Relaxed surfaces of InSc3O10Ba6Se4Cu4 (Amm2)

Miller indices refer to the conventional cell with roughly a = 5.9 Å, b = 5.9 Å, c = 27.8 Å. A slab's termination, or an adsorbate's site, needn't be the most stable one. Unless it was free, the lattice is the bulk crystal's, which may come from another functional.

A (001) slab (6 Ba, 4 Cu, 1 In, 10 O, 3 Sc and 4 Se atoms), relaxed in r2SCAN with the first 12 atoms held:
28
Lattice="5.9225 0 0 0 5.9225 0 0 0 29.7591" pbc="T T F"
Ba 2.961 0 12.316
Ba 0 2.961 12.317
O 1.484 1.483 14.011
O 4.439 1.483 14.011
O 1.484 4.439 14.011
O 4.439 4.439 14.011
Sc 0 0 14.286
Sc 2.961 2.961 14.286
O 0 0 16.232
Ba 2.961 0 16.256
Ba 0 2.961 16.257
O 2.961 2.961 16.265
Se 0 2.961 7.73
Cu 1.234 1.727 9.397
Cu 4.688 1.727 9.397
Cu 1.234 4.195 9.397
Cu 4.688 4.195 9.397
Se 0 0 10.645
Se 2.961 2.961 10.645
Sc 2.961 2.961 18.187
In 0 0 18.432
O 1.53 1.53 18.555
O 4.392 1.53 18.555
O 1.53 4.392 18.555
O 4.392 4.392 18.555
Ba 2.961 0 20.216
Ba 0 2.961 20.217
Se 0 0 21.453

A (110) slab (30 Ba, 20 Cu, 5 In, 50 O, 15 Sc and 20 Se atoms), relaxed in r2SCAN with the first 28 atoms held:
140
Lattice="8.3757 0 0 0 27.908 0 0 0 24.2477" pbc="T T F"
Ba 2.094 0.017 12.124
Ba 6.282 0.018 12.124
O 0 2.263 12.128
O 4.188 2.263 12.12
Ba 2.094 3.956 12.124
Ba 6.282 3.958 12.124
Cu 0.006 6.963 12.124
Cu 4.182 6.963 12.124
Se 2.094 8.374 12.124
Se 6.282 8.369 12.124
O 0.036 11.683 12.124
O 4.152 11.683 12.124
In 6.282 11.905 12.124
Sc 2.094 11.982 12.124
O 2.094 13.962 12.124
O 6.282 13.996 12.124
Sc 2.094 15.941 12.124
Sc 6.282 15.942 12.124
O 0.004 16.217 12.124
O 4.184 16.217 12.124
Se 2.094 19.525 12.124
Se 6.282 19.524 12.124
Cu 0 20.917 12.13
Cu 4.188 20.917 12.118
Ba 2.094 23.924 12.124
Ba 6.282 23.924 12.124
O 4.188 25.637 12.088
O 0 25.637 12.16
Se 2.075 8.001 7.827
Se 6.265 7.981 7.815
Se 2.104 19.919 7.812
Se 6.296 19.932 7.808
Ba 2.093 3.872 7.919
Ba 6.282 3.882 7.921
O 4.197 11.705 7.911
O 8.363 11.705 7.912
Ba 2.105 24.005 7.897
Ba 6.271 24.004 7.897
O 0.001 25.657 7.872
O 4.189 2.318 7.966
O 8.375 2.272 7.964
In 2.092 11.966 7.991
Sc 6.28 12.029 8.031
O 4.2 16.208 7.991
O 8.365 16.207 7.992
O 4.187 25.559 7.951
Sc 2.094 15.899 8.069
Sc 6.283 15.882 8.08
Ba 6.325 0.002 8.214
Ba 2.051 27.905 8.215
O 6.281 13.944 8.267
O 2.094 14.003 8.275
Cu 4.164 7.056 8.442
Cu 8.355 7.053 8.447
Cu 0.017 20.846 8.439
Cu 4.201 20.844 8.435
Ba 0.017 9.948 9.917
Ba 4.164 9.948 9.916
Ba 0.001 17.94 9.927
Ba 4.191 17.938 9.927
O 4.189 0 9.97
O 8.375 0.034 10.018
Sc 0 2.028 10.041
Sc 4.188 2.019 10.021
O 2.097 2.176 9.985
O 6.279 2.178 9.987
O 6.28 11.584 9.959
Ba 0.013 13.963 10.019
Ba 4.174 13.963 10.018
O 2.095 16.299 10.036
O 6.283 16.291 10.031
O 2.132 25.727 9.967
O 6.243 25.724 9.966
In -0.001 25.792 10.026
Sc 4.188 25.885 10.008
Se 0.005 5.296 10.081
Se 4.189 5.304 10.082
Cu 2.072 7.029 10.071
Cu 6.254 7.041 10.065
O 2.092 11.575 10.088
Cu 2.122 20.843 10.064
Cu 6.286 20.845 10.064
Se 4.186 22.593 10.085
Se 8.374 22.611 10.073
O 4.189 0.034 14.23
Sc -0.001 2.019 14.227
Sc 4.188 2.028 14.207
Se -0.001 5.304 14.166
Se 4.183 5.296 14.167
Cu 2.116 7.029 14.177
Cu 6.309 7.041 14.182
O 2.096 11.575 14.159
Ba 0.014 13.963 14.229
Ba 4.175 13.963 14.229
O 2.093 16.299 14.212
O 6.281 16.291 14.217
Cu 2.066 20.843 14.183
Cu 6.277 20.845 14.183
Se 0.002 22.593 14.163
Se 4.19 22.611 14.175
In 4.188 25.792 14.221
Sc 0 25.885 14.239
O 8.374 0 14.278
O 2.091 2.176 14.263
O 6.284 2.178 14.261
Ba 0.023 9.948 14.332
Ba 4.171 9.948 14.331
O 6.284 11.584 14.289
Ba 4.187 17.94 14.321
Ba 8.373 17.938 14.321
O 2.056 25.727 14.281
O 6.32 25.724 14.282
Cu 0.024 7.056 15.806
Cu 4.209 7.053 15.801
Cu 4.171 20.846 15.809
Cu 8.363 20.844 15.813
Ba 6.239 0.002 16.033
O 6.282 13.944 15.981
O 2.094 14.003 15.973
Ba 2.137 27.905 16.032
Sc 6.284 12.029 16.217
Sc 2.093 15.899 16.178
Sc 6.281 15.882 16.168
O 4.189 2.272 16.284
O 8.375 2.318 16.282
Ba 2.095 3.872 16.328
Ba 6.281 3.882 16.326
O 4.201 11.705 16.336
O 8.367 11.705 16.336
In 2.096 11.966 16.256
O 4.198 16.207 16.256
O 8.363 16.208 16.256
O 0.001 25.559 16.296
Se 2.113 8.001 16.42
Se 6.299 7.981 16.432
Se 2.084 19.919 16.436
Se 6.268 19.932 16.439
Ba 2.083 24.005 16.351
Ba 6.292 24.004 16.351
O 4.186 25.657 16.376

A (001) slab (6 Ba, 4 Cu, 1 In, 10 O, 3 Sc and 4 Se atoms), relaxed in r2SCAN with the first 10 atoms held:
28
Lattice="5.9225 0 0 0 5.9225 0 0 0 27.7732" pbc="T T F"
Se 2.961 0 11.513
Se 0 2.961 11.508
Cu 1.476 1.485 12.918
Cu 4.446 1.485 12.918
Cu 1.476 4.438 12.918
Cu 4.446 4.438 12.918
Se 0 0 14.312
Se 2.961 2.961 14.311
Ba 2.961 0 15.924
Ba 0 2.961 15.925
In 2.961 0 8.135
Sc 0 2.961 8.057
O 1.451 1.51 8.303
O 4.471 1.51 8.303
O 1.451 4.413 8.303
O 4.471 4.413 8.303
Ba 0 0 9.911
Ba 2.961 2.961 9.911
O 1.481 1.481 17.672
O 4.442 1.481 17.672
O 1.481 4.442 17.672
O 4.442 4.442 17.672
Sc 0 0 17.987
Sc 2.961 2.961 17.987
Ba 2.961 0 19.694
Ba 0 2.961 19.694
O 0 0 19.914
O 2.961 2.961 19.913

A (115) slab (24 Ba, 16 Cu, 4 In, 40 O, 12 Sc and 16 Se atoms), relaxed in r2SCAN with the first 44 atoms held:
112
Lattice="8.3757 0 0 -2.094 17.445 0 0 0 29.1988" pbc="T T F"
Cu 0 4.332 12.11
Cu 4.188 4.339 12.101
Ba 0 7.996 12.234
Ba 4.188 7.997 12.235
O 6.282 15.513 12.594
O 2.094 15.47 12.651
Se 0 1.95 12.934
Se 4.188 1.954 12.937
Se 2.094 5.45 12.942
Se 6.282 5.449 12.941
O 2.094 12.412 12.93
O 6.282 12.385 12.909
O 2.094 9.354 13.248
O 6.282 9.349 13.255
Ba 0 16.862 13.651
Ba 4.188 16.862 13.651
Cu 2.088 3.079 13.78
Cu 6.288 3.078 13.781
Sc 2.094 13.996 14.118
In 6.282 14.057 14.165
O 0.036 14.235 14.298
O 4.152 14.235 14.298
Ba 0 11.148 14.599
Ba 4.188 11.148 14.6
O -0.004 8.095 14.926
O 4.192 8.095 14.927
Sc 2.094 8.315 15.091
Sc 6.282 8.315 15.092
Cu 0 1.825 15.451
Cu 4.188 1.818 15.46
Ba 0 5.484 15.585
Ba 4.188 5.482 15.584
O 2.094 13 15.944
O 6.282 12.956 16.001
Se 2.094 2.935 16.291
Se 6.282 2.936 16.292
O 2.094 9.871 16.259
O 6.282 9.898 16.28
Se 2.094 16.882 16.284
Se 6.282 16.886 16.287
O 2.094 6.836 16.605
O 6.282 6.841 16.598
Ba 0 14.349 17.001
Ba 4.188 14.349 17.001
O 4.197 13.112 8.035
O -0.004 12.982 8.13
Ba 4.166 16.426 8.31
Sc 2.075 13.259 8.533
Sc 6.301 13.267 8.532
Ba -0.002 10.447 8.914
Ba 4.191 10.468 8.905
O 4.425 0.513 9.237
O 8.156 0.458 9.293
Cu 0.047 6.762 9.331
Cu 4.143 6.759 9.332
Se 2.098 8.039 9.439
Se 6.28 7.995 9.471
Se 0.007 4.431 9.554
Se 4.189 4.427 9.551
Ba 2.09 1.714 9.704
O 2.197 14.775 9.666
O 6.185 14.812 9.66
O 2.113 11.772 9.813
O 6.263 11.787 9.816
Ba 6.293 2.041 10.323
Cu 6.284 5.548 10.403
Cu 2.1 5.268 10.491
Sc 6.32 16.54 10.736
In 2.058 16.597 10.806
O 4.223 16.61 10.974
O -0.041 16.788 10.985
Ba -0.003 13.81 11.349
Ba 4.2 13.81 11.388
O 0.005 10.625 11.52
O 4.184 10.604 11.521
Sc 2.098 10.808 11.764
Sc 6.279 10.807 11.767
Cu 2.155 0.6 17.224
Cu 6.223 0.599 17.221
In 2.089 11.546 17.522
Sc 6.287 11.475 17.49
O -0.037 11.74 17.696
O 4.22 11.717 17.705
Ba -0.021 8.515 17.883
Ba 4.24 8.516 17.977
O 4.192 5.516 18.237
O -0.002 5.665 18.219
Sc 2.13 5.783 18.446
Sc 6.247 5.801 18.478
Cu 2.092 17.027 18.786
Ba 0 2.933 18.946
Cu 6.281 16.801 18.862
O 2.055 10.565 19.438
O 6.302 10.552 19.364
O 2.001 7.488 19.482
O 6.422 7.48 19.54
Ba 4.187 3.259 19.621
Se 2.096 0.463 19.693
Se 6.278 0.459 19.691
Se 2.087 14.294 19.773
Se 6.284 14.357 19.757
O 1.881 4.436 19.923
O 6.493 4.427 19.927
Cu 0.043 15.572 19.906
Cu 4.14 15.568 19.906
Ba -0.05 11.763 20.376
Ba 4.226 11.814 20.354
Sc 2.117 9.01 20.667
Ba -0.022 6.021 20.921
In 6.25 9.014 20.976
O 4.065 9.272 20.993
O 0.18 9.08 21.162

A (115) slab (24 Ba, 16 Cu, 4 In, 40 O, 12 Sc and 16 Se atoms), relaxed in r2SCAN with the first 44 atoms held:
112
Lattice="8.3757 0 0 -2.094 17.445 0 0 0 29.1988" pbc="T T F"
Cu 0 4.332 12.11
Cu 4.188 4.339 12.101
Ba 0 7.996 12.234
Ba 4.188 7.997 12.235
O 6.282 15.513 12.594
O 2.094 15.47 12.651
Se 0 1.95 12.934
Se 4.188 1.954 12.937
Se 2.094 5.45 12.942
Se 6.282 5.449 12.941
O 2.094 12.412 12.93
O 6.282 12.385 12.909
O 2.094 9.354 13.248
O 6.282 9.349 13.255
Ba 0 16.862 13.651
Ba 4.188 16.862 13.651
Cu 2.088 3.079 13.78
Cu 6.288 3.078 13.781
Sc 2.094 13.996 14.118
In 6.282 14.057 14.165
O 0.036 14.235 14.298
O 4.152 14.235 14.298
Ba 0 11.148 14.599
Ba 4.188 11.148 14.6
O -0.004 8.095 14.926
O 4.192 8.095 14.927
Sc 2.094 8.315 15.091
Sc 6.282 8.315 15.092
Cu 0 1.825 15.451
Cu 4.188 1.818 15.46
Ba 0 5.484 15.585
Ba 4.188 5.482 15.584
O 2.094 13 15.944
O 6.282 12.956 16.001
Se 2.094 2.935 16.291
Se 6.282 2.936 16.292
O 2.094 9.871 16.259
O 6.282 9.898 16.28
Se 2.094 16.882 16.284
Se 6.282 16.886 16.287
O 2.094 6.836 16.605
O 6.282 6.841 16.598
Ba 0 14.349 17.001
Ba 4.188 14.349 17.001
O 4.197 13.116 8.034
O -0.004 12.986 8.129
Ba 4.166 16.433 8.31
Sc 2.076 13.262 8.533
Sc 6.301 13.271 8.531
Ba -0.002 10.45 8.913
Ba 4.191 10.471 8.904
O 4.425 0.518 9.238
O 8.156 0.462 9.294
Cu 0.047 6.769 9.331
Cu 4.143 6.767 9.332
Se 2.098 8.043 9.438
Se 6.28 7.999 9.468
Se 0.007 4.436 9.556
Se 4.19 4.433 9.551
Ba 2.091 1.721 9.71
O 2.197 14.778 9.665
O 6.186 14.815 9.659
O 2.113 11.777 9.814
O 6.263 11.791 9.817
Ba 6.293 2.048 10.325
Cu 6.283 5.55 10.398
Cu 2.1 5.269 10.487
Sc 6.319 16.544 10.736
In 2.059 16.602 10.806
O 4.223 16.609 10.973
O -0.042 16.787 10.985
Ba -0.003 13.818 11.346
Ba 4.199 13.815 11.386
O 0.005 10.627 11.522
O 4.184 10.606 11.523
Sc 2.098 10.81 11.762
Sc 6.279 10.81 11.764
Cu 2.162 0.601 17.236
Cu 6.215 0.6 17.233
In 2.089 11.547 17.524
Sc 6.286 11.481 17.484
O -0.037 11.727 17.704
O 4.22 11.702 17.707
Ba -0.011 8.502 17.866
Ba 4.219 8.508 17.934
O 4.189 5.525 18.238
O 0 5.681 18.228
Sc 2.131 5.779 18.453
Sc 6.244 5.787 18.468
Cu 6.282 16.8 18.836
Cu 2.093 17.089 18.766
Ba 0.001 2.897 18.925
O 2.065 10.533 19.441
O 6.3 10.561 19.381
O 2.001 7.487 19.513
O 6.417 7.47 19.534
Ba 4.186 3.225 19.584
Se 2.091 0.452 19.711
Se 6.284 0.45 19.708
Se 2.088 14.273 19.771
Se 6.284 14.344 19.757
O 1.877 4.427 19.917
O 6.495 4.416 19.916
Cu 0.048 15.56 19.906
Cu 4.136 15.558 19.905
Ba -0.033 11.796 20.366
Ba 4.216 11.836 20.352
Sc 2.115 9.006 20.689
Ba -0.025 5.958 20.915
In 6.258 9.02 20.9
O 4.091 9.293 21.07
O 0.138 9.119 21.198

A (113) slab (18 Ba, 12 Cu, 3 In, 30 O, 9 Sc and 12 Se atoms), relaxed in r2SCAN with the first 38 atoms held:
84
Lattice="8.3757 0 0 2.0939 15.3028 0 0 0 27.9115" pbc="T T F"
O 6.282 9.652 11.638
O 4.184 4.644 11.719
O 8.38 4.644 11.719
O 2.094 9.623 11.703
Cu 4.194 14.801 11.699
Cu 8.37 14.801 11.698
Sc 2.094 4.895 11.832
Sc 6.282 4.894 11.832
Ba 4.188 11.2 12.374
Ba 8.376 11.2 12.374
O 2.094 6.699 12.644
O 6.282 6.669 12.63
Ba 4.188 2.24 12.933
Ba 8.376 2.239 12.932
Sc 2.094 8.506 13.457
In 6.282 8.576 13.489
O 2.094 3.786 13.624
O 6.282 3.783 13.632
O 4.152 8.778 13.58
O 8.412 8.778 13.58
Cu 2.094 13.939 13.613
Cu 6.282 13.944 13.603
Se 4.188 15.212 14.18
Se 8.376 15.211 14.18
Ba 8.376 5.832 14.55
Ba 4.188 5.832 14.55
Se 2.094 11.796 14.938
Se 6.282 11.8 14.94
O 4.192 2.925 15.538
O 8.372 2.925 15.537
O 2.094 7.933 15.456
O 6.282 7.903 15.522
Cu 4.182 13.082 15.517
Cu 8.382 13.082 15.518
Sc 2.094 3.175 15.65
Sc 6.282 3.176 15.651
Ba 4.188 9.481 16.193
Ba 8.376 9.481 16.193
O 4.2 6.195 7.856
O 8.363 6.196 7.856
Sc 2.095 6.591 8.164
Sc 6.282 6.589 8.186
Ba 4.187 3.911 9.144
Ba 8.377 3.912 9.144
O 2.094 8.248 9.069
O 6.281 8.273 9.113
O 2.094 5.377 9.748
O 6.282 5.362 9.742
Sc 6.282 10.154 9.721
In 2.094 10.273 9.691
O 4.214 10.405 9.731
O 8.35 10.405 9.731
Se 2.092 1.612 10.229
Se 6.284 1.613 10.231
Cu 4.188 0.363 10.366
Cu 8.376 0.353 10.365
Ba 4.163 7.672 10.76
Ba 8.401 7.672 10.759
Se 2.094 13.421 11.122
Se 6.282 13.434 11.132
O 2.094 5 16.391
O 6.282 5.015 16.428
Ba 4.192 0.513 16.894
Ba 8.372 0.518 16.898
Sc 6.281 6.801 17.292
In 2.093 6.886 17.324
O 4.228 7.016 17.438
O 8.335 7.016 17.438
Cu 2.094 12.273 17.424
Cu 6.281 12.26 17.441
O 2.094 2.279 17.493
O 6.281 2.268 17.483
Se 4.188 13.472 18.025
Se 8.376 13.47 18.026
Ba 4.165 4.094 18.113
Ba 8.399 4.098 18.113
Cu 4.19 11.23 18.779
Cu 8.37 11.229 18.78
Se 2.093 9.921 18.921
Se 6.28 9.933 18.942
O 2.091 6.098 19.333
O 6.28 6.182 19.289
Ba 4.197 7.527 19.944
Ba 8.362 7.529 19.944

A (111) slab (18 Ba, 12 Cu, 3 In, 30 O, 9 Sc and 12 Se atoms), relaxed in r2SCAN with the first 28 atoms held:
84
Lattice="8.3757 0 0 -2.0939 14.1102 0 0 0 27.7338" pbc="T T F"
O -0.004 10.008 12.041
O 4.192 10.008 12.042
Sc 2.094 10.28 12.082
Sc 6.282 10.28 12.082
O 2.094 12.204 12.371
O 6.282 12.237 12.376
Sc 0 0.086 12.67
In 4.188 0.162 12.681
O 2.058 0.381 12.714
O 6.318 0.381 12.714
Se 0 3.654 13.205
Se 4.188 3.659 13.206
Cu 2.088 5.049 13.415
Cu 6.288 5.049 13.415
Ba 0 8.022 13.861
Ba 4.188 8.021 13.861
O 2.094 9.697 14.116
O 6.282 9.698 14.108
Ba 0 11.919 14.446
Ba 4.188 11.918 14.446
O 0 0.076 14.749
O 4.188 0.065 14.821
Ba 2.094 1.765 15.039
Ba 6.282 1.765 15.039
Cu 0 4.739 15.48
Cu 4.188 4.737 15.491
Se 2.094 6.115 15.692
Se 6.282 6.116 15.692
O 0.013 10.456 7.913
O 4.177 10.458 7.915
Sc 2.094 10.892 8.116
Sc 6.281 10.88 8.104
O 2.107 0.911 8.547
O 6.266 0.91 8.547
Sc 4.187 0.612 8.611
In -0.001 0.692 8.577
O 6.282 12.718 8.576
O 2.093 12.77 8.577
Se -0.002 4.54 9.011
Se 4.186 4.56 9.006
Ba 0.001 8.532 9.703
Ba 4.187 8.527 9.702
Cu 2.09 5.411 9.76
Cu 6.281 5.41 9.759
O 2.094 10.133 9.94
O 6.282 10.127 9.942
Ba -0.015 12.6 10.329
Ba 4.202 12.599 10.327
O 4.187 0.738 10.577
O 0 0.725 10.704
Ba 2.075 2.418 10.797
Ba 6.3 2.418 10.797
Cu -0.005 5.274 11.367
Cu 4.184 5.262 11.362
Se 2.092 6.881 11.663
Se 6.284 6.879 11.663
O 0.016 9.425 16.229
O 4.2 9.426 16.227
Sc 2.106 9.656 16.249
Sc 6.294 9.65 16.233
O 2.101 11.642 16.528
O 6.29 11.615 16.476
Sc 2.095 13.628 16.838
In 6.283 13.716 16.838
O 0.039 13.812 16.906
O 4.151 13.81 16.906
Se -0.022 2.773 17.276
Se 4.17 2.785 17.27
Cu 2.377 4.601 17.535
Cu 6.554 4.597 17.533
Ba 0.06 7.551 18.257
Ba 4.245 7.552 18.258
O 2.127 9.226 18.253
O 6.31 9.259 18.258
Ba -0.039 11.341 18.334
Ba 4.222 11.337 18.332
O 2.097 13.641 18.919
O 6.287 13.547 18.984
Cu 0.25 4.342 19.077
Cu 4.44 4.34 19.077
Ba 2.112 1.044 19.207
Ba 6.279 1.039 19.209
Se 2.301 5.159 19.884
Se 6.49 5.162 19.882
